Relaxed structures from a DFT study of an O vacancy in amorphous In-Ga oxide (In:Ga = 2:1)

They can include metastable forms and reference structures, such as a clean host or a free molecule. Learned potentials proposed many of the starting structures, and made any amorphous part.

A periodic cell (Ga24In48O107, charge +2), relaxed in HSE06:
179
Lattice="13.2072 0 0 0 13.2072 0 0 0 13.2072" pbc="T T T"
In 2.74 8.193 0.017
O 4.346 11.836 0.113
Ga 12.605 7.529 0.224
O 4.781 7.693 0.23
Ga 1.556 0.233 0.286
O 13.031 0.931 0.257
O 0.647 8.935 0.33
O 9.671 11.344 0.265
In 5.401 5.707 0.365
O 12.724 3.804 0.521
In 1.618 5.057 0.581
O 3.822 4.181 0.688
In 11.191 12.77 0.682
Ga 11.146 4.704 0.944
O 10.026 1.205 0.985
O 6.674 9.647 0.969
O 1.659 11.674 0.964
In 7.818 11.343 1.187
In 6.964 2.843 1.28
O 12.042 6.284 1.522
O 2.237 6.827 1.529
Ga 3.393 11.205 1.51
O 6.736 4.83 1.656
In 13.179 10.553 1.738
O 5.23 1.682 1.751
O 8.929 7.332 1.804
In 0.027 2.286 1.924
O 3.431 9.393 1.884
O 1.925 1.156 1.981
In 3.447 2.862 2.305
In 5.43 8.828 2.304
O 1.493 3.869 2.353
O 10.389 3.906 2.402
O 12.068 12.117 2.454
O 7.125 12.534 2.736
O 8.908 10.395 2.831
Ga 9.511 8.726 2.886
In 9.708 1.73 2.951
In 7.721 6.13 2.965
O 5.803 6.986 3.077
O 3.802 12.067 3.103
O 7.708 2.276 3.154
Ga 11.985 6.851 3.238
O 11.333 8.583 3.187
Ga 2.492 0.135 3.439
O 11.862 1.748 3.369
In 2.219 8.223 3.397
O 0.791 9.715 3.352
In 5.912 0.773 3.539
O 0.455 6.865 3.899
O 3.675 1.432 4.021
O 3.717 4.194 3.972
In 1.697 5.189 4.071
O 6.18 9.806 4.053
In 11.305 3.821 4.309
In 8.207 11.709 4.291
O 9.673 0.029 4.383
O 10.853 5.914 4.386
O 8.675 7.86 4.421
In 12.029 12.934 4.361
O 1.051 13.005 4.509
In 4.959 5.885 4.621
O 3.071 6.757 4.636
O 0.079 3.882 4.745
O 7.166 5.243 4.815
In 12.597 9.418 4.815
O 3.295 9.613 4.838
In 4.746 11.119 4.975
O 9.754 2.772 5.133
O 5.934 2.153 5.154
O 11.488 11.053 5.241
In 7.725 3.216 5.276
Ga 7.222 8.851 5.253
O 6.363 12.672 5.307
Ga 10.044 7.107 5.535
In 3.983 2.854 5.638
O 8.308 10.266 5.896
O 0.918 8.578 6.027
O 11.36 8.245 6.114
O 11.877 0.619 6.241
O 6.386 7.55 6.245
O 3.64 12.52 6.234
In 1.861 0.286 6.321
In 9.791 0.79 6.393
O 2.072 2.352 6.4
Ga 0.712 3.564 6.429
Ga 2.597 9.174 6.426
O 4.531 4.846 6.47
O 1.356 5.316 6.503
Ga 6.17 0.875 6.648
Ga 7.375 6.001 6.823
O 7.905 1.542 6.923
O 5.46 10.348 6.912
In 10.415 10.381 6.892
O 9.103 6.59 6.991
In -0.001 7.061 6.986
O 7.484 4.124 7.234
In 3.025 6.081 7.428
O 4.851 2.076 7.493
O 11.732 5.819 7.574
O 3.645 8.06 7.552
In 7.325 11.28 7.629
O 9.329 12.11 7.587
O 12.733 3.047 7.699
O 2.149 10.432 7.774
O 12.29 10.348 7.932
In 4.076 11.563 8.039
O 5.965 12.854 8.115
O 0.94 13.016 8.081
In 12.385 1.053 8.207
In 5.486 4.113 8.288
In 5.612 8.485 8.273
O 10.241 1.537 8.401
Ga 0.566 11.245 8.436
O 6.473 6.152 8.488
O 10.098 9.032 8.549
Ga 11.858 4.327 8.649
O 1.397 7.211 8.616
In 8.551 2.851 8.719
In 10.286 6.904 8.738
O 7.348 9.486 8.692
O 3.851 5.254 9.104
O 10.117 4.347 9.203
In 5.032 1.123 9.452
O 6.478 2.684 9.533
Ga 11.853 9.443 9.51
O 4.235 9.998 9.465
O 11.91 12.731 9.544
In 2.451 8.94 9.556
O 3.394 12.738 9.69
In 9.819 13.121 9.749
O 12.081 7.644 9.779
O 0.587 10.069 10.012
O 12.886 4.707 10.104
In 8.807 9.718 10.103
O 8.325 11.797 10.167
O 3.632 2.451 10.338
O 0.197 1.712 10.424
In 0.548 6.534 10.421
O 5.506 7.62 10.414
In 7.181 6.191 10.458
O 9.261 6.624 10.517
In 2.196 0.996 10.623
Ga 4.119 6.352 10.552
O 8.605 1.53 10.694
O 7.995 4.292 10.748
O 10.803 10.31 10.752
O 2.596 7.294 11.045
Ga 9.81 4.627 11.104
O 5.567 13.132 11.066
Ga 12.528 0.217 11.176
In 4.258 11.261 11.229
Ga 7.18 2.708 11.36
O 6.197 10.521 11.411
Ga 7.1 12.151 11.46
O 4.814 5.06 11.638
O 0.968 12.647 11.598
O 10.861 3.138 11.666
In 13.027 3.371 11.685
O 10.802 0.284 11.799
O 2.758 9.87 11.849
Ga 3.803 3.426 11.989
O 8.587 9.08 12.037
In 0.836 10.606 12.046
O 1.891 3.853 12.097
In 6.375 8.703 12.328
Ga 9.743 1.804 12.382
O 5.614 2.557 12.405
O 0.346 6.323 12.458
O 7.158 6.693 12.526
O 2.979 1.046 12.629
Ga 10.589 10.084 12.556
O 10.179 5.421 12.775
O 8.239 2.771 12.942
In 9.207 7.242 12.869
In 5.118 0.563 13.097
O 11.021 8.373 13.104
O 12.252 11.026 13.057
O 7.172 12.891 13.118

A periodic cell (Ga24In48O107, charge +2), relaxed in r2SCAN:
179
Lattice="13.2072 0 0 0 13.2072 0 0 0 13.2072" pbc="T T T"
Ga 12.662 7.49 0.206
O 4.806 7.732 0.215
O 0.673 8.885 0.241
O 4.569 11.964 0.158
Ga 1.347 0.399 0.387
O 13.047 3.74 0.39
In 5.441 5.73 0.436
O 9.793 11.197 0.457
In 1.764 5.136 0.578
Ga 11.447 4.604 0.805
O 3.838 4.439 0.897
O 6.653 9.732 0.931
In 11.262 12.667 0.942
In 7.863 11.363 1.209
O 9.708 0.782 1.372
Ga 3.484 11.312 1.423
O 1.71 11.994 1.41
In 7.009 2.832 1.461
O 12.104 6.249 1.489
O 2.212 6.967 1.537
O 6.917 4.848 1.591
O 5.185 1.75 1.671
In 0.153 10.457 1.655
O 8.846 7.364 1.759
O 1.738 1.437 1.903
O 3.488 9.519 1.864
In 5.484 8.797 2.241
In 3.43 3.019 2.352
O 11.16 3.762 2.444
In 13.136 2.744 2.48
O 1.495 4.145 2.467
O 12.021 11.643 2.593
O 7.12 12.703 2.643
Ga 9.309 8.798 2.842
O 8.782 10.482 2.926
O 11.97 1.152 2.983
O 5.729 6.896 2.962
In 9.994 1.887 3.131
In 7.766 6.102 3.053
O 3.885 12.192 3.071
Ga 2.316 0.123 3.197
O 8.081 2.695 3.185
Ga 11.553 6.688 3.151
O 11.083 8.46 3.226
O 0.584 9.169 3.158
In 2.412 8.313 3.292
In 5.514 0.537 3.427
O 3.482 1.45 3.9
O 3.701 4.243 4.049
O 6.019 9.789 4.037
O 10.086 5.908 4.134
In 1.531 5.27 4.221
In 8.131 11.877 4.32
O 12.797 6.171 4.392
O 8.403 8.003 4.39
O 1.05 12.849 4.412
In 12.041 12.765 4.373
O 9.712 0.053 4.463
In 4.885 5.948 4.627
O 2.93 6.817 4.626
O 13.199 3.425 4.695
In 12.457 9.26 4.704
O 3.075 9.704 4.833
O 5.91 2.062 4.927
O 7.027 5.236 4.867
In 11.346 4.387 5.018
In 4.641 11.08 4.975
O 9.924 2.872 5.216
In 7.734 3.175 5.225
O 6.237 12.61 5.207
O 11.559 10.955 5.341
Ga 9.784 7.264 5.427
Ga 7.044 8.997 5.363
In 4.008 2.823 5.58
O 8.227 10.372 5.94
O 0.767 8.421 5.955
O 11.222 8.162 6.08
In 1.812 0.211 6.219
O 6.233 7.544 6.214
O 3.617 12.47 6.242
O 11.982 0.531 6.275
In 9.886 0.869 6.399
O 2.16 2.242 6.401
Ga 0.74 3.35 6.39
O 1.324 5.128 6.392
Ga 2.386 9.121 6.392
Ga 6.149 0.809 6.511
O 4.447 4.885 6.484
Ga 7.237 5.966 6.743
O 7.875 1.503 6.764
O 8.961 6.571 6.891
O 5.478 10.256 6.882
O 11.615 5.332 6.995
In 12.938 6.954 6.962
In 10.466 10.479 6.988
O 7.45 4.082 7.194
O 4.927 2.053 7.375
In 2.889 6.024 7.441
O 3.549 8.055 7.489
O 9.392 12.214 7.625
O 12.815 2.975 7.754
O 2.023 10.399 7.79
In 7.398 11.245 7.786
In 4.09 11.444 8
O 6.008 12.827 8.043
O 1.004 13.186 8.095
In 5.376 4.163 8.236
O 12.342 10.515 8.19
In 12.352 1.05 8.278
O 10.192 1.722 8.347
In 5.565 8.415 8.27
O 10.08 9.036 8.45
O 6.43 6.106 8.469
O 1.345 7.08 8.464
In 8.349 2.752 8.608
Ga 11.898 4.332 8.566
Ga 0.626 11.441 8.636
In 10.01 6.756 8.652
O 7.329 9.368 8.685
O 11.98 7.332 9.042
O 3.759 5.269 9.17
O 10.244 4.622 9.328
In 5.041 1.095 9.354
In 2.379 8.833 9.35
Ga 11.823 9.213 9.414
O 4.133 9.921 9.502
O 6.269 2.864 9.558
O 3.572 12.688 9.585
In 9.651 13.15 9.711
O 11.724 13.092 9.831
O 13.104 4.806 9.861
O 8.261 11.62 10.025
O 3.467 2.281 10.149
In 8.81 9.43 10.133
In 2.015 0.662 10.325
O 8.22 1.428 10.329
O 0.402 8.989 10.297
In 0.472 6.732 10.362
O 8.954 7.128 10.385
O 5.537 7.628 10.405
O 1.116 11.824 10.374
O 0.276 1.726 10.519
In 7.124 6.074 10.487
Ga 4.114 6.428 10.571
O 8.133 4.199 10.815
O 10.845 10.021 10.764
O 2.628 7.408 11.048
O 5.596 0.003 11.091
Ga 9.982 4.133 11.167
In 4.148 11.284 11.233
Ga 7.102 2.663 11.297
Ga 7.038 12.066 11.307
Ga 11.914 0.986 11.401
O 11.278 2.853 11.433
O 6.08 10.508 11.37
Ga 3.871 3.514 11.492
In 0.187 3.574 11.496
O 4.94 5.118 11.572
In 0.635 10.434 11.798
O 10.283 0.203 11.914
O 2.176 4.082 11.981
O 5.42 2.627 12.238
O 8.595 9.138 12.193
O 2.696 10.186 12.249
In 6.418 8.706 12.306
O 2.684 0.657 12.395
O 0.311 6.244 12.376
O 7.174 6.655 12.537
Ga 10.593 10.005 12.581
O 10.271 5.202 12.694
In 9.224 7.141 12.825
Ga 8.926 0.844 12.929
O 8.051 2.454 12.937
O 7.52 12.827 12.906
In 4.826 0.753 12.952
O 11.046 8.233 13.02
O 12.813 0.567 13.068
O 12.303 10.971 13.052
In 2.777 8.287 13.175

A periodic cell (Ga24In48O107, charge +2), relaxed in HSE06:
179
Lattice="13.2072 0 0 0 13.2072 0 0 0 13.2072" pbc="T T T"
O 4.531 11.975 0.15
Ga 12.666 7.497 0.206
O 4.807 7.724 0.204
O 0.669 8.896 0.254
Ga 1.33 0.401 0.403
O 13.067 3.768 0.379
In 5.42 5.723 0.401
O 9.788 11.181 0.442
In 1.764 5.132 0.586
Ga 11.457 4.613 0.786
O 3.828 4.451 0.93
O 6.662 9.706 0.938
In 11.245 12.649 0.897
In 7.865 11.337 1.211
O 9.726 0.776 1.38
Ga 3.471 11.318 1.432
O 1.699 11.981 1.387
In 6.991 2.854 1.463
O 12.105 6.254 1.485
O 2.199 6.978 1.505
O 6.864 4.863 1.6
O 5.188 1.749 1.659
In 0.141 10.47 1.653
O 8.838 7.353 1.78
O 1.716 1.43 1.922
O 3.501 9.52 1.866
In 5.483 8.813 2.256
In 3.42 3.015 2.352
O 11.16 3.751 2.402
In 13.119 2.763 2.497
O 1.489 4.138 2.481
O 12.034 11.697 2.561
O 7.096 12.666 2.64
Ga 9.325 8.783 2.861
O 8.777 10.461 2.927
In 7.724 6.123 3.048
O 5.726 6.935 3.011
O 11.964 1.203 3.073
In 9.989 1.89 3.129
O 3.863 12.196 3.073
Ga 2.308 0.135 3.214
O 8.079 2.698 3.167
Ga 11.575 6.67 3.157
O 11.097 8.443 3.233
O 0.599 9.226 3.178
In 2.4 8.322 3.277
In 5.507 0.528 3.41
O 3.492 1.452 3.885
O 3.7 4.218 4.051
O 6.018 9.782 4.055
In 1.522 5.268 4.228
O 10.129 5.893 4.153
In 8.116 11.87 4.306
O 12.836 6.199 4.386
O 8.432 7.997 4.412
In 12.032 12.76 4.37
O 1.047 12.864 4.431
O 9.682 0.045 4.463
In 4.86 5.91 4.598
O 2.928 6.804 4.561
O 13.181 3.456 4.721
In 12.463 9.238 4.716
O 3.094 9.683 4.841
O 5.903 2.059 4.911
O 7.02 5.251 4.861
In 4.641 11.069 4.995
In 11.332 4.375 5.06
O 9.9 2.875 5.207
In 7.719 3.173 5.201
O 6.206 12.613 5.189
O 11.563 10.937 5.331
Ga 9.808 7.241 5.436
Ga 7.071 9 5.363
In 4.005 2.813 5.574
O 8.207 10.405 5.936
O 0.777 8.428 5.97
O 11.249 8.13 6.08
In 1.82 0.205 6.23
O 11.929 0.5 6.278
O 6.303 7.582 6.284
O 3.599 12.445 6.257
In 9.856 0.865 6.385
O 2.151 2.233 6.365
Ga 0.745 3.357 6.405
O 1.364 5.118 6.394
Ga 2.398 9.117 6.399
Ga 6.126 0.8 6.495
O 4.451 4.894 6.473
O 7.851 1.484 6.738
Ga 7.258 5.964 6.749
O 9 6.523 6.896
O 5.46 10.276 6.905
O 11.675 5.313 6.997
In 12.955 6.958 6.962
In 10.491 10.529 7.004
O 7.448 4.059 7.163
O 4.917 2.045 7.364
In 2.902 6.019 7.457
O 3.56 8.045 7.492
O 9.382 12.218 7.639
O 12.829 2.958 7.773
O 2.029 10.386 7.806
In 7.397 11.259 7.786
In 4.086 11.447 8.018
O 6.003 12.833 8.04
O 0.976 13.179 8.077
In 12.323 1.037 8.249
In 5.387 4.161 8.214
O 12.343 10.541 8.206
O 10.154 1.729 8.322
In 5.578 8.444 8.265
O 10.09 9.059 8.428
O 6.458 6.052 8.474
O 1.357 7.08 8.462
In 8.291 2.693 8.566
Ga 11.937 4.339 8.584
Ga 0.644 11.439 8.644
In 10.03 6.769 8.652
O 7.323 9.41 8.707
O 11.994 7.346 9.029
O 3.777 5.253 9.162
In 5.033 1.088 9.357
O 10.307 4.682 9.354
In 2.392 8.825 9.353
Ga 11.83 9.219 9.403
O 6.257 2.857 9.54
O 4.131 9.922 9.506
O 3.565 12.681 9.604
In 9.637 13.17 9.727
O 11.696 13.154 9.836
O 13.163 4.809 9.857
O 8.274 11.628 10.048
O 3.459 2.262 10.143
In 8.82 9.432 10.123
O 8.196 1.428 10.307
O 0.416 8.997 10.287
In 2.013 0.654 10.357
In 0.481 6.742 10.354
O 8.953 7.148 10.352
O 5.556 7.614 10.373
O 1.096 11.835 10.384
In 7.155 6.079 10.47
O 0.296 1.727 10.567
Ga 4.134 6.424 10.551
O 8.143 4.196 10.809
O 10.844 9.987 10.763
O 2.649 7.405 11.027
O 5.596 13.201 11.093
Ga 9.994 4.157 11.153
In 4.154 11.267 11.24
Ga 7.103 2.668 11.286
Ga 7.035 12.056 11.317
Ga 11.908 1.025 11.412
O 11.298 2.888 11.43
O 6.074 10.5 11.401
Ga 3.865 3.509 11.466
In 0.215 3.584 11.493
O 4.924 5.114 11.572
In 0.641 10.427 11.796
O 10.271 0.246 11.923
O 2.191 4.084 11.995
O 5.404 2.616 12.207
O 8.592 9.114 12.178
O 2.693 10.16 12.219
In 6.426 8.694 12.311
O 2.668 0.682 12.419
O 0.318 6.273 12.36
O 7.179 6.648 12.518
Ga 10.596 9.985 12.576
O 10.263 5.213 12.694
In 9.218 7.14 12.846
In 4.807 0.756 12.939
O 8.011 2.433 12.945
O 7.531 12.799 12.916
Ga 8.908 0.839 12.958
O 11.037 8.225 13.039
O 12.302 10.954 13.037
O 12.799 0.562 13.078
In 2.779 8.283 13.162

A periodic cell (Ga24In48O107, charge +2), relaxed in r2SCAN:
179
Lattice="13.2072 0 0 0 13.2072 0 0 0 13.2072" pbc="T T T"
O 4.473 11.866 0.116
Ga 12.65 7.513 0.195
O 4.817 7.715 0.246
O 0.701 8.877 0.315
Ga 1.534 0.316 0.408
O 12.963 3.706 0.405
In 5.468 5.709 0.411
O 9.768 11.337 0.382
In 1.69 5.081 0.468
O 3.839 4.23 0.626
Ga 11.415 4.654 0.834
In 11.299 12.71 0.86
O 6.658 9.789 0.976
O 10.142 1.2 1.065
In 7.872 11.46 1.217
In 7.134 2.755 1.336
O 1.767 11.905 1.421
O 12.137 6.278 1.496
O 2.232 6.865 1.499
Ga 3.538 11.267 1.51
O 6.922 4.786 1.553
O 5.291 1.716 1.687
In 0.13 10.464 1.693
O 8.839 7.429 1.792
O 1.81 1.383 1.931
O 3.509 9.466 1.891
In 3.494 2.957 2.269
In 5.526 8.786 2.272
O 1.562 4.107 2.383
In 13.185 2.739 2.469
O 11.205 3.829 2.504
O 12.004 11.71 2.55
O 7.257 12.806 2.707
O 5.769 6.862 2.905
Ga 9.323 8.849 2.89
O 8.817 10.542 2.918
In 7.801 6.075 2.996
O 12.033 1.196 3.062
In 10.055 1.91 3.062
O 8.13 2.673 3.122
Ga 11.577 6.748 3.145
O 3.962 12.174 3.108
O 0.594 9.211 3.226
Ga 2.4 0.12 3.251
In 2.416 8.345 3.339
O 11.107 8.515 3.256
In 5.614 0.573 3.477
O 3.59 1.437 3.902
O 3.79 4.21 3.944
In 1.573 5.271 4.12
O 10.093 5.939 4.084
O 6.034 9.788 4.074
O 12.836 6.174 4.348
O 8.435 8.061 4.423
In 8.21 11.911 4.367
O 1.104 12.822 4.421
In 12.08 12.759 4.367
O 9.791 0.096 4.459
O 2.987 6.793 4.55
In 4.928 5.913 4.567
O 0.072 3.447 4.659
O 7.074 5.265 4.819
In 12.481 9.225 4.807
In 11.398 4.399 4.9
O 3.071 9.72 4.923
O 6.008 2.088 4.981
In 4.674 11.085 5.028
O 9.958 2.905 5.143
In 7.802 3.224 5.176
O 6.3 12.64 5.262
Ga 9.8 7.252 5.416
Ga 7.083 9.023 5.402
O 11.56 10.954 5.354
In 4.077 2.842 5.554
O 0.793 8.364 6.026
O 8.254 10.425 5.988
O 11.283 8.034 6.098
In 1.837 0.224 6.23
O 6.241 7.579 6.233
O 12.066 0.574 6.255
O 2.223 2.25 6.321
O 1.399 5.17 6.295
O 3.622 12.455 6.274
In 10.005 1.016 6.369
Ga 0.819 3.396 6.356
O 4.511 4.881 6.439
Ga 2.35 9.17 6.49
Ga 6.263 0.867 6.563
Ga 7.225 5.995 6.734
O 8.008 1.568 6.828
O 11.62 5.171 6.946
O 8.956 6.582 6.872
O 5.483 10.289 6.929
In 12.96 6.812 6.959
O 7.454 4.119 7.141
In 10.501 10.622 7.066
O 4.968 2.078 7.4
In 2.942 6.021 7.4
O 3.506 8.062 7.553
O 9.397 12.361 7.65
In 7.383 11.274 7.808
O 13.171 3.063 7.899
O 1.984 10.403 7.939
In 4.048 11.46 8.044
O 10.572 2.311 8.139
O 6.029 12.869 8.06
O 1.08 13.17 8.118
In 12.51 1.154 8.23
O 12.391 10.44 8.155
In 5.433 4.134 8.253
In 5.55 8.449 8.302
O 10.092 9.081 8.43
Ga 11.633 4.03 8.465
O 6.448 6.113 8.47
O 1.334 6.908 8.513
In 8.522 2.934 8.577
In 9.988 6.794 8.622
O 7.34 9.389 8.699
Ga 0.551 11.495 8.704
O 11.963 7.29 9.014
O 3.805 5.231 9.105
O 9.998 4.674 9.269
In 5.093 1.112 9.379
Ga 11.844 9.169 9.398
O 11.717 12.892 9.416
O 6.448 2.801 9.519
In 2.387 8.754 9.462
O 4.152 9.907 9.488
O 3.477 12.673 9.653
In 9.696 13.109 9.753
O 12.585 4.65 10.032
In 8.83 9.442 10.136
O 8.291 11.632 10.084
O 3.617 2.368 10.242
O 8.619 1.632 10.297
In 0.365 6.501 10.309
O 0.386 8.921 10.294
In 2.162 0.869 10.431
O 8.976 7.186 10.395
O 5.476 7.611 10.407
O 0.2 1.56 10.459
In 7.108 6.178 10.489
Ga 4.101 6.336 10.547
O 0.705 11.989 10.573
O 10.883 10.032 10.754
O 8.041 4.368 10.962
O 5.633 13.119 10.999
O 2.607 7.269 11.068
Ga 12.455 0.031 11.164
Ga 9.896 4.425 11.169
In 4.18 11.257 11.227
Ga 7.2 2.704 11.277
O 6.111 10.462 11.341
Ga 7.086 12.022 11.406
In 13.145 3.339 11.543
O 4.935 5.077 11.591
O 10.913 2.988 11.717
O 10.643 0.135 11.751
Ga 3.88 3.464 11.811
In 0.622 10.296 11.83
O 2.01 3.927 11.922
O 2.681 10.004 11.998
O 8.629 9.221 12.216
O 5.578 2.551 12.283
O 2.851 0.733 12.443
O 0.264 6.26 12.356
In 6.407 8.738 12.369
Ga 9.852 1.658 12.503
O 7.177 6.743 12.562
Ga 10.555 10.054 12.578
O 8.211 2.437 12.836
O 10.261 5.381 12.754
In 9.216 7.246 12.882
O 13.04 0.388 12.976
In 5.198 0.587 13.004
O 12.293 10.949 13.044
O 7.252 12.865 13.01
O 11.049 8.316 13.094
In 2.785 8.207 13.162

A periodic cell (Ga24In48O107, charge +2), relaxed in HSE06:
179
Lattice="13.2072 0 0 0 13.2072 0 0 0 13.2072" pbc="T T T"
O 4.452 11.877 0.124
Ga 12.65 7.51 0.179
O 4.82 7.717 0.238
O 0.689 8.877 0.318
Ga 1.528 0.303 0.425
O 12.975 3.716 0.389
In 5.45 5.714 0.377
O 9.756 11.31 0.381
In 1.69 5.066 0.453
O 3.848 4.2 0.62
Ga 11.427 4.661 0.815
In 11.285 12.677 0.823
O 6.673 9.766 0.999
O 10.183 1.188 1.089
In 7.87 11.445 1.23
In 7.122 2.783 1.321
O 2.226 6.846 1.423
O 1.761 11.889 1.421
O 6.88 4.806 1.548
O 12.134 6.284 1.482
Ga 3.528 11.265 1.519
O 5.308 1.713 1.683
In 0.122 10.464 1.689
O 8.831 7.422 1.809
O 1.802 1.371 1.945
O 3.521 9.463 1.913
In 3.489 2.939 2.258
In 5.525 8.803 2.298
O 1.563 4.097 2.379
In 13.177 2.749 2.474
O 11.216 3.828 2.476
O 12.029 11.752 2.528
O 7.227 12.769 2.716
O 5.767 6.896 2.945
Ga 9.331 8.841 2.908
O 8.809 10.529 2.929
In 7.764 6.089 2.987
O 12.032 1.247 3.149
In 10.056 1.918 3.063
O 8.136 2.69 3.093
Ga 11.582 6.738 3.137
O 3.945 12.168 3.119
O 0.597 9.244 3.24
Ga 2.398 0.12 3.267
O 11.113 8.504 3.255
In 2.412 8.384 3.361
In 5.609 0.569 3.473
O 3.603 1.432 3.892
O 3.797 4.177 3.929
In 1.553 5.267 4.106
O 10.115 5.928 4.085
O 6.021 9.776 4.109
O 12.849 6.174 4.325
O 8.46 8.063 4.447
In 8.197 11.912 4.364
O 1.102 12.844 4.442
In 12.072 12.757 4.364
O 9.766 0.095 4.454
In 4.902 5.867 4.526
O 2.98 6.774 4.462
O 0.076 3.474 4.668
O 7.062 5.285 4.809
In 12.475 9.214 4.813
In 11.4 4.393 4.904
O 3.083 9.714 4.949
O 6.012 2.091 4.97
O 9.945 2.916 5.122
In 7.796 3.233 5.145
In 4.677 11.086 5.058
O 6.278 12.652 5.26
Ga 9.818 7.226 5.42
Ga 7.112 9.027 5.411
O 11.559 10.941 5.353
In 4.084 2.837 5.545
O 0.796 8.367 6.028
O 8.226 10.461 5.987
O 11.31 7.993 6.083
In 1.853 0.233 6.237
O 12.003 0.529 6.263
In 9.982 1.028 6.347
O 2.228 2.254 6.293
O 1.427 5.175 6.286
O 6.311 7.629 6.33
O 3.606 12.438 6.296
Ga 0.832 3.41 6.361
O 4.513 4.893 6.418
Ga 2.348 9.17 6.506
Ga 6.261 0.876 6.558
Ga 7.239 5.995 6.745
O 8.006 1.562 6.813
O 11.662 5.154 6.934
O 8.986 6.545 6.873
In 12.973 6.808 6.949
O 5.451 10.325 6.97
O 7.473 4.103 7.098
In 10.523 10.684 7.089
O 4.968 2.087 7.393
In 2.951 6.015 7.411
O 3.502 8.056 7.564
O 9.381 12.365 7.678
In 7.378 11.299 7.806
O 13.168 3.033 7.881
O 1.982 10.393 7.951
O 10.566 2.338 8.102
In 4.029 11.474 8.073
O 6.033 12.891 8.065
O 1.048 13.159 8.089
In 12.489 1.139 8.199
In 5.445 4.124 8.23
O 12.384 10.474 8.174
In 5.548 8.503 8.307
O 10.098 9.105 8.404
In 8.522 2.932 8.541
Ga 11.636 4.02 8.453
O 6.482 6.024 8.48
O 1.328 6.895 8.508
In 9.995 6.797 8.619
O 7.326 9.448 8.727
Ga 0.571 11.493 8.713
O 11.959 7.302 9.001
O 3.816 5.21 9.088
O 10.013 4.683 9.276
In 5.109 1.119 9.39
Ga 11.841 9.176 9.385
O 11.687 12.949 9.437
O 6.456 2.804 9.508
In 2.384 8.743 9.462
O 4.124 9.918 9.508
O 3.461 12.681 9.677
In 9.677 13.123 9.786
O 12.609 4.636 10.006
In 8.839 9.444 10.122
O 8.303 11.638 10.128
O 8.628 1.661 10.262
O 3.639 2.358 10.262
In 0.342 6.503 10.286
O 0.39 8.929 10.281
O 8.965 7.205 10.354
O 5.489 7.592 10.35
In 2.184 0.89 10.478
O 0.23 1.562 10.485
In 7.126 6.184 10.473
Ga 4.113 6.33 10.515
O 0.677 11.975 10.572
O 10.875 10.001 10.754
O 8.043 4.379 10.986
O 2.633 7.278 11.045
O 5.627 13.108 11.002
Ga 12.461 0.048 11.162
Ga 9.893 4.422 11.167
In 4.162 11.25 11.248
Ga 7.223 2.706 11.266
O 6.08 10.448 11.375
Ga 7.066 11.996 11.418
In 13.161 3.354 11.53
O 4.917 5.084 11.592
O 10.923 3.006 11.74
O 10.646 0.157 11.773
Ga 3.893 3.461 11.824
In 0.611 10.287 11.828
O 2.016 3.92 11.924
O 2.664 10.012 12.027
O 8.626 9.197 12.2
O 5.602 2.54 12.275
O 0.248 6.269 12.318
In 6.421 8.737 12.391
O 2.845 0.74 12.472
Ga 9.883 1.679 12.546
O 7.178 6.748 12.542
Ga 10.543 10.027 12.574
O 8.218 2.415 12.842
O 10.253 5.386 12.75
In 9.207 7.239 12.9
O 13.042 0.348 12.98
In 5.219 0.579 13.007
O 12.281 10.917 13.043
O 7.231 12.829 13.023
In 2.784 8.198 13.139
O 11.036 8.298 13.095
